Relaxed structures: amorphous Ta53Ti19Nb17Zr11 oxide

A learned potential made each cell by melting and quenching, and DFT then relaxed it at 0 K.

A cell of the glass, with its volume free (Nb5O68Ta15Ti6Zr3), relaxed in r2SCAN+rVV10:
97
Lattice="11.1522 0 0 0 11.1522 0 0 0 11.1522" pbc="T T T"
O 4.056 6.889 0.109
O 5.471 9.191 0.369
O 5.034 4.56 0.507
O 1.453 6.027 0.483
O 0.019 3.776 0.678
O 8.071 9.637 0.795
O 3.415 10.729 0.812
Zr 3.336 8.645 0.902
O 10.895 10.12 0.912
O 1.209 1.412 1.127
O 6.712 6.459 1.127
Ta 3.227 5.419 1.2
O 5.928 0.31 1.415
Ta 10.034 5.134 1.395
O 8.382 4.403 1.542
O 9.596 7.013 1.581
Nb 9.684 8.881 1.662
Ta 6.595 9.727 1.96
Ti 6.52 4.998 2.125
Ta 2.274 0.355 2.159
O 2.817 7.11 2.301
O 6.244 2.99 2.541
O 2.313 4.28 2.518
O 2.161 9.561 2.478
O 4.649 5.564 2.738
O 5.231 8.46 2.832
O 3.716 1.311 2.913
O 8.288 9.251 3.106
O 10.839 5.114 3.151
O 10.896 8.805 3.248
Nb 5.588 1.489 3.269
O 6.576 10.915 3.644
O 7.149 5.743 3.651
O 1.178 0.146 3.801
Ta 4.173 7.19 3.797
Ta 1.218 4.496 4.032
Ta 1.232 9.223 4.329
O 0.998 2.729 4.539
O 3.01 8.478 4.57
O 2.454 5.735 4.848
Ti 7.884 9.915 4.88
O 5.311 2.038 5.003
O 5.183 6.613 5.316
O 7.05 8.43 5.27
Ta 7.394 6.489 5.365
Ti 1.165 1.113 5.505
O 9.192 6.955 5.638
O 0.795 7.797 5.671
O 9.609 9.803 5.659
O 8.286 4.664 5.863
O 0.259 5.037 5.92
O 7.583 0.277 5.95
O 1.125 10.327 5.953
O 2.797 1.508 6.163
O 4.639 4.273 6.543
Ti 1.591 6.46 6.501
O 10.981 1.14 6.728
Ta 4.35 2.375 6.733
Ta 9.717 5.396 6.758
O 3.221 6.91 7.088
Nb 10.514 10.453 7.14
O 6.775 6.276 7.19
Ta 4.885 6.03 7.311
O 5.465 1.158 7.556
O 6.532 9.672 7.587
Ta 7.262 0.417 7.781
O 7.907 2.203 7.98
O 9.511 6.846 8.131
O 9.037 10.81 8.234
O 9.525 4.222 8.257
O 0.146 9.152 8.291
O 1.108 5.87 8.421
O 3.612 2.835 8.456
O 5.068 7.511 8.785
O 4.923 5.071 9.019
Ta 5.929 9.169 9.233
O 0.764 3.192 9.409
Nb 8.183 3.409 9.394
O 4.266 10.094 9.557
O 0.328 0.212 9.739
Ti 8.961 6.913 9.766
O 6.598 11.066 9.76
O 6.349 3.041 9.879
O 7.714 5.339 9.887
O 7.305 7.898 9.934
Ta 4.468 3.375 10.051
Ta 0.923 4.986 10.058
Nb 0.286 9.534 10.178
Zr 5.914 6.319 10.433
O 9.181 2.364 10.528
O 10.239 5.652 10.543
O 9.959 8.346 10.587
Zr 0.017 1.972 10.721
O 2.786 4.296 10.69
O 1.867 8.767 10.696
Ti 4.967 0.102 10.844
O 4.192 1.723 10.903

A cell of the glass, with its volume free (Nb5O71Ta17Ti5Zr3), relaxed in r2SCAN+rVV10:
101
Lattice="11.0794 0 0 0 11.0794 0 0 0 11.0794" pbc="T T T"
O 3.656 0.599 0.157
O 4.85 2.97 0.334
Ta 4.412 10.108 0.878
O 0.596 0.527 0.988
Nb 0.534 2.781 1.125
O 10.996 4.502 1.087
O 2.492 7.351 1.132
O 9.38 7.064 1.191
O 6.17 10.894 1.209
Ta 7.514 9.543 1.35
O 8.98 10.806 1.299
Ti 5.241 6.639 1.467
O 5.709 8.472 1.489
O 3.62 5.106 1.848
O 2.231 2.86 1.975
Ta 4.16 3.258 2.064
O 6.721 5.994 2.151
O 10.922 9.232 2.405
O 3.559 9.828 2.508
O 10.578 1.956 2.64
O 0.342 6.591 2.717
Nb 0.102 10.963 2.748
O 8.314 3.522 2.804
Ta 2.233 6.41 2.84
O 8.198 8.689 2.86
O 5.618 3.89 3.138
O 4.259 7.021 3.111
O 4.398 1.654 3.214
Ta 9.785 7.512 3.156
Ta 7.259 4.829 3.634
O 8.768 6.094 3.868
Zr 9.017 2.084 4.032
O 2.201 7.932 3.955
Ta 4.003 8.684 4.045
O 1.445 0.037 4.112
O 7.19 1.169 4.091
O 1.904 5.069 4.184
O 9.733 11.066 4.15
O 5.274 10.236 4.553
Ta 5.451 1.145 4.714
O 10.2 8.392 4.789
O 8.199 3.609 5.338
O 5.26 7.945 5.305
O 10.456 2.582 5.419
O 6.429 5.255 5.387
O 7.716 9.087 5.623
O 3.38 3.803 5.705
O 3.084 9.366 5.71
Ta 9.449 9.911 5.736
O 3.668 0.98 5.859
O 5.596 2.704 5.857
Ta 1.977 0.034 5.957
Nb 1.981 5.006 6.078
O 0.019 5.235 6.221
O 2.778 6.667 6.356
Ta 6.035 9.377 6.364
Ta 9.8 3.934 6.507
O 0.185 10.367 6.481
O 5.996 0.225 6.598
O 8.698 0.351 6.719
O 1.502 1.64 6.772
Nb 6.468 4.116 6.877
Ti 3.45 2.553 7.029
Ta 2.906 8.277 7.396
O 9.681 8.855 7.489
O 1.971 3.84 7.719
O 8.303 4.617 7.657
O 4.821 8.509 7.78
O 2.239 10.129 7.79
O 7.269 2.485 7.927
O 5.393 5.323 7.896
Ti 7.353 0.586 8.018
O 1.113 7.956 8.091
O 7.172 9.714 8.095
O 10.385 3.094 8.181
O 4.728 2.992 8.309
Ta 0.25 9.678 8.429
O 6.994 7.197 8.563
Ti 1.145 2.241 8.731
O 2.899 1.488 8.753
O 0.273 0.54 9.008
Ti 5.269 6.769 8.968
O 3.272 7.056 8.989
Ta 8.4 8.36 8.993
O 5.782 0.691 9.398
Zr 8.72 3.075 9.381
O 8.436 0.974 9.537
O 9.538 6.941 9.477
O 9.826 9.687 9.711
Ta 4.442 1.784 9.884
O 1.137 9.28 10.241
O 1.395 2.801 10.411
Nb 2.095 7.716 10.431
O 0.789 6.348 10.459
O 8.721 4.654 10.572
O 3.834 8.948 10.643
O 5.284 6.327 10.718
O 7.707 8.791 10.74
Zr 10.018 0.347 10.756
O 10 2.361 10.913
Ta 10.056 5.915 11.033

A cell of the glass, with its volume free (Nb5O70Ta15Ti6Zr4), relaxed in r2SCAN+rVV10:
100
Lattice="10.8035 0 0 0 10.8035 0 0 0 10.8035" pbc="T T T"
O 1.903 3.374 0.036
O 6.821 10.034 0.045
Ti 5.838 6.6 0.202
O 3.942 6.194 0.59
Ta 8.685 5.639 0.725
O 3.968 9.654 0.689
O 1.895 8.051 0.786
Ti 8.341 2.521 0.904
Nb 3.143 4.409 0.948
O 6.765 5.225 0.907
O 9.379 9.101 0.966
O 9.325 3.965 1.354
O 5.95 7.871 1.43
O 2.53 0.915 1.635
Ta 5.669 9.805 1.608
O 9.298 1.216 1.767
O 5.197 0.791 2.088
O 4.134 3.447 2.14
O 1.893 5.293 2.078
Ti 1.912 7.109 2.344
O 7.235 2.729 2.378
Ta 9.452 10.296 2.401
O 8.583 6.364 2.577
O 7.448 10.21 2.632
O 0.524 10.404 2.682
Zr 5.573 2.383 3.192
O 1.185 2.663 3.172
O 3.345 7.494 3.326
Nb 1.838 0.752 3.38
O 0.544 7.656 3.412
O 5.387 9.165 3.504
O 6.138 5.274 4.014
O 3.077 10.291 3.989
Ta 7.873 5.98 4.244
O 9.271 9.767 4.252
Ti 1.79 3.688 4.473
O 8.712 4.215 4.532
O 3.359 4.712 4.577
Zr 7.023 9.99 4.642
O 5.867 0.909 4.669
O 0.887 5.316 4.733
Ta 3.95 8.683 4.728
O 2.805 1.893 4.938
O 7.388 7.84 4.857
O 8.689 1.312 4.966
O 0.638 0.458 5.135
Ta 0.436 7.039 5.221
O 5.228 3.061 5.448
O 9.412 6.533 5.425
Ta 4.91 4.925 5.531
O 2.08 8.387 5.589
Ta 9.422 2.855 5.656
O 4.742 7.17 5.739
O 0.585 2.997 5.825
O 5.049 9.85 5.924
Ti 9.856 10.507 5.954
Nb 4.531 1.048 6.157
O 10.384 8.669 6.399
O 8.099 9.939 6.445
O 6.94 5.826 6.539
Zr 8.313 7.889 6.735
O 2.92 0.003 6.777
Ta 1.511 1.353 6.751
O 9.948 1.311 7.13
O 8.694 3.645 7.149
O 0.995 6.768 7.099
O 3.063 2.57 7.277
O 4.351 5.227 7.316
Ta 1.676 8.757 7.512
O 0.686 10.455 7.617
O 5.395 1.153 7.737
Ta 5.159 7.037 7.785
O 3.295 7.72 7.845
O 6.631 8.211 7.778
O 9.125 6.46 8.115
O 6.336 3.447 8.18
Ta 7.617 4.837 8.205
O 0.478 4.437 8.331
O 1.079 1.934 8.59
Zr 2.266 3.654 8.861
Ta 0.103 6.166 8.871
Ta 10.294 0.711 9.132
O 6.169 5.891 9.061
O 0.865 7.992 9.125
O 9.212 9.887 9.053
O 2.657 9.507 9.283
Nb 5.356 2.405 9.383
O 2.166 5.861 9.562
O 4.791 7.745 9.668
O 3.694 1.309 9.826
O 4.219 3.864 9.917
O 8.418 4.55 9.857
O 9.182 1.82 10.036
Nb 2.891 7.596 10.044
Ti 8.226 9.035 10.362
O 0.737 0.173 10.461
O 7.818 7.256 10.524
Ta 2.674 0.078 10.722
O 6.593 2.203 10.65
O 10.342 6.216 10.705

A cell of the glass, with its volume free (Nb5O68Ta15Ti6Zr3), relaxed in r2SCAN+rVV10:
97
Lattice="10.7742 0 0 0 10.7742 0 0 0 10.7742" pbc="T T T"
O 2.563 6.352 0.133
O 9.417 10.456 0.187
Ta 8.683 1.638 0.306
O 5.428 2.482 0.287
O 7.794 3.279 0.276
O 0.16 7.88 0.281
O 4.224 0.179 0.573
O 4.168 4.658 0.572
Ta 9.566 6.439 0.593
Ti 6.777 7.751 0.74
Ta 6.226 4.285 0.837
O 7.719 5.788 0.757
O 1.91 9.35 0.888
O 7.011 0.705 1.244
Ti 2.32 4.537 1.257
O 0.446 5.719 1.465
Ta 1.721 7.438 1.487
O 5.689 6.381 1.819
Ta 3.385 10.176 1.962
O 9.456 1.834 2.084
O 3.56 8.225 2.111
O 6.719 8.898 2.069
O 9.137 7.547 2.276
O 0.028 10.201 2.429
O 2.399 3.379 2.598
O 6.297 3.837 2.558
O 2.736 5.96 2.655
Ti 6.767 10.628 2.906
O 2.405 0.614 2.983
Nb 4.426 6.655 3.142
O 0.922 7.877 3.193
O 4.836 10.43 3.251
Nb 10.173 0.803 3.439
Nb 9.978 8.545 3.581
O 8.628 10.278 3.661
O 6.967 1.506 3.971
O 4.506 2.666 4.03
O 0.645 2.12 4.107
Ta 2.771 2.193 4.092
O 7.862 4.843 4.431
O 4.98 5.428 4.486
O 4.576 8.011 4.456
Zr 6.31 3.531 4.641
O 6.614 9.805 4.793
O 9.555 7.474 5.023
O 0.001 9.979 5.034
Ti 4.889 9.911 5.274
O 9.509 1.532 5.363
O 6.838 7.319 5.432
Ti 8.242 6.208 5.511
O 3.457 0.614 5.583
Zr 7.626 0.623 5.733
O 2.111 2.99 5.748
Ta 0.212 2.671 6.033
O 10.08 4.292 6.017
O 3.15 6.527 6.049
Ta 5.163 6.737 6.102
O 7.223 2.563 6.328
O 6.309 5.048 6.549
O 5.723 0.36 6.551
O 4.771 3.091 6.622
O 4.654 8.72 6.741
Ta 0.024 10.037 6.916
O 1.46 8.784 7.012
O 8.852 10.248 7.111
Nb 4.19 1.472 7.223
O 0.601 1.008 7.259
O 8.673 6.226 7.318
Ta 2.196 7.069 7.532
O 0.542 6.25 7.705
Ta 6.51 3.665 7.874
O 0.407 3.372 7.977
Ta 9.87 4.98 7.992
O 5.154 6.714 8.029
O 6.917 8.68 8.024
O 8.298 3.804 8.348
O 2.915 5.321 8.442
O 2.857 1.979 8.461
O 5.669 2.039 8.607
Ta 5.194 8.734 8.765
O 4.578 10.604 8.787
O 10.416 9.377 8.856
O 3.228 7.873 8.97
Zr 8.284 9.606 9.159
Ta 1.195 2.222 9.378
O 5.754 4.682 9.432
O 7.652 0.834 9.521
Ta 4.116 5.901 9.687
O 9.942 5.384 9.859
O 10.107 2.164 10.02
O 1.283 0.464 10.092
Nb 5.72 0.866 10.251
O 6.362 9.552 10.283
O 5.268 7.441 10.357
O 8.404 7.89 10.449
Ti 0.28 9.8 10.593
O 1.719 3.42 10.686

A cell of the glass, with its volume free (Nb5O71Ta17Ti5Zr3), relaxed in r2SCAN+rVV10:
101
Lattice="11.1814 0 0 0 11.1814 0 0 0 11.1814" pbc="T T T"
O 11.074 0.53 0.08
Ta 9.742 10.324 0.258
Ta 6.585 1.151 0.402
Nb 9.452 4.781 0.355
O 7.657 4.345 0.486
O 2.451 7.187 0.456
O 8.22 9.025 0.534
O 9.911 2.768 0.561
O 0.055 5.722 0.94
O 8.592 0.526 1.113
O 3.504 3.264 1.433
O 8.41 6.389 1.4
Ta 6.526 5.693 1.487
O 4.475 6.172 1.517
O 5.741 10.95 1.627
O 7.086 2.213 1.974
Ti 9.146 2.17 2.203
Ta 8.448 8.203 2.234
O 10.003 9.608 2.221
O 9.74 4.24 2.291
O 2.88 0.679 2.393
Ta 3.069 7.278 2.446
O 6.558 7.432 2.443
O 1.19 3.228 2.644
O 4.052 8.993 2.696
Ta 0.36 4.843 2.754
O 1.389 8.226 2.767
O 1.993 5.785 2.865
Ta 4.405 10.914 2.888
O 6.185 4.512 2.977
O 10.47 1.326 3.138
Ta 3.063 2.6 3.087
O 9.871 7.388 3.302
O 4.882 1.67 3.534
O 7.643 9.249 3.689
Ta 11.089 8.843 3.752
Ta 6.7 2.585 3.914
O 8.52 2.887 3.877
O 4.183 6.768 3.976
O 1.222 10.383 4.061
O 3.69 4.008 4.156
Zr 5.834 8.229 4.344
Nb 0.413 0.738 4.544
O 7.258 0.798 4.637
O 0.059 5.03 4.629
O 1.932 1.825 4.726
O 9.921 10.319 4.722
O 4.982 10.374 4.651
Ta 5.113 5.164 4.907
O 6.487 6.496 5.054
O 6.11 3.591 5.399
Nb 8.128 10.528 5.37
O 0.126 8.12 5.496
O 6.851 9.294 6.03
O 4.555 8.322 6.088
O 0.246 0.798 6.449
Nb 0.373 4.862 6.45
O 4.235 5.547 6.493
O 3.427 0.224 6.733
O 10.043 3.634 6.698
O 1.693 6.313 6.71
Ta 4.933 10.312 6.698
O 1.581 3.576 6.972
O 8.915 11.155 7.022
Ta 3.407 7.213 7.127
O 2.202 8.658 7.204
O 6.219 0.295 7.309
Zr 2.145 1.663 7.349
Ta 0.365 7.939 7.407
O 10.52 6.088 7.527
O 7.536 2.522 7.636
O 9.555 8.268 7.676
Ti 10.625 0.094 8.079
Ta 8.933 3.558 8.171
O 8.032 5.271 8.194
O 0.245 9.738 8.153
O 4.877 9.453 8.42
Zr 7.708 0.735 8.658
Ta 8.749 6.948 8.706
O 0.88 1.134 8.838
O 9.705 1.771 8.841
O 3.338 2.246 8.861
O 3.911 6.984 8.883
O 0.958 7.212 9.213
O 7.221 7.94 9.156
O 9.244 10.612 9.6
O 10.049 4.057 9.774
Ti 5.978 9.133 9.806
O 7.503 2.039 10.225
O 6.577 10.857 10.171
O 3.578 4.757 10.271
O 9.682 6.583 10.294
Ti 11.061 2.087 10.352
Nb 3.354 2.967 10.604
Ta 4.176 6.571 10.73
O 1.48 2.839 10.806
O 5.982 5.963 10.827
Ti 0.548 7.252 10.912
O 4.881 8.396 10.98
O 4.923 1.867 11.099
O 11.069 8.864 11.155

A cell of the glass, with its volume free (Nb5O70Ta15Ti6Zr4), relaxed in r2SCAN+rVV10:
100
Lattice="10.8943 0 0 0 10.8943 0 0 0 10.8943" pbc="T T T"
Ta 5.993 7.902 0.004
O 2.84 4.707 0.274
O 0.953 0.09 0.404
O 6.82 1.121 0.41
O 1.285 2.658 0.446
O 10.356 4.647 0.384
O 7.394 6.716 0.4
Nb 2.592 6.509 0.497
Ta 6.078 2.852 0.749
O 4.495 7.006 0.661
O 9.869 1.709 1.045
Ta 7.555 10.487 1.293
O 3.587 10.773 1.448
O 6.356 9.029 1.507
O 9.383 10.044 1.47
O 6.06 4.72 1.552
Ti 10.465 3.453 1.716
Nb 8.161 5.662 1.925
O 1.675 6.692 2.068
Ta 10.819 0.266 2.251
O 8.765 3.878 2.313
O 9.725 6.543 2.334
O 5.644 2.538 2.6
O 7.308 0.368 2.892
O 0.54 2.019 2.945
O 1.416 10.254 2.876
O 0.71 4.438 3.02
O 3.671 8.513 3.024
O 3.52 4.077 3.104
Nb 5.331 4.748 3.323
Ta 3.353 10.424 3.334
O 7.186 5.957 3.416
Ta 0.395 6.434 3.6
O 2.963 1.443 3.795
Ta 2.046 3.093 3.756
O 4.684 6.293 4.016
O 9.973 10.88 3.992
O 5.063 10.715 4.108
Zr 6.135 1.483 4.235
O 10.703 8.195 4.162
Ti 3.515 7.682 4.586
O 7.938 9.013 4.582
O 2.008 6.688 4.657
O 7.979 1.808 4.937
O 5.991 3.813 4.859
O 10.221 5.653 4.964
O 2.859 9.528 5.125
Ta 9.735 9.441 5.166
O 2.028 3.508 5.559
Zr 6.947 8.127 6.003
O 4.864 7.908 6.084
O 5.256 1.736 6.168
O 10.812 1.951 6.372
O 0.412 9.698 6.415
Ta 8.951 1.783 6.48
O 7.28 6.145 6.451
Ti 6.301 4.577 6.584
O 8.352 3.858 6.738
O 9.031 8.055 6.742
O 9.014 10.742 6.66
O 2.441 1.021 6.777
Zr 9.491 5.845 6.773
O 4.605 5.384 6.944
Ta 2.176 10.023 6.867
Ta 1.287 3 7.316
O 10.82 4.285 7.321
O 2.511 7.991 7.277
O 6.894 9.477 7.465
Nb 4.283 1.401 7.647
O 4.196 10.26 7.584
Ta 4.17 6.98 7.783
O 0.222 6.568 7.922
O 8.023 1.797 8.129
O 3.316 3.006 8.084
O 6.255 3.881 8.232
Zr 8.851 9.606 8.5
O 5.706 0.922 8.829
O 8.935 5.37 8.834
O 1.811 9.81 8.796
Ti 5.66 10.036 8.804
O 1.118 1.819 8.885
Ta 8.102 3.584 8.866
O 5.626 7.524 8.874
O 1.54 4.235 9.026
Ta 1.172 7.858 8.974
O 3.023 6.618 9.227
O 10.349 8.598 9.265
O 9.646 0.276 9.441
O 9.892 3.064 9.464
Ti 10.769 5.032 9.455
O 3.218 1.005 9.794
O 7.288 9.464 10.002
Ta 2.622 2.995 10.122
Ti 10.712 1.454 10.194
O 4.613 9.475 10.225
O 0.805 6.463 10.346
O 7.47 3.681 10.644
O 4.525 2.926 10.72
Nb 2.716 10.334 10.727
O 2.142 8.453 10.797
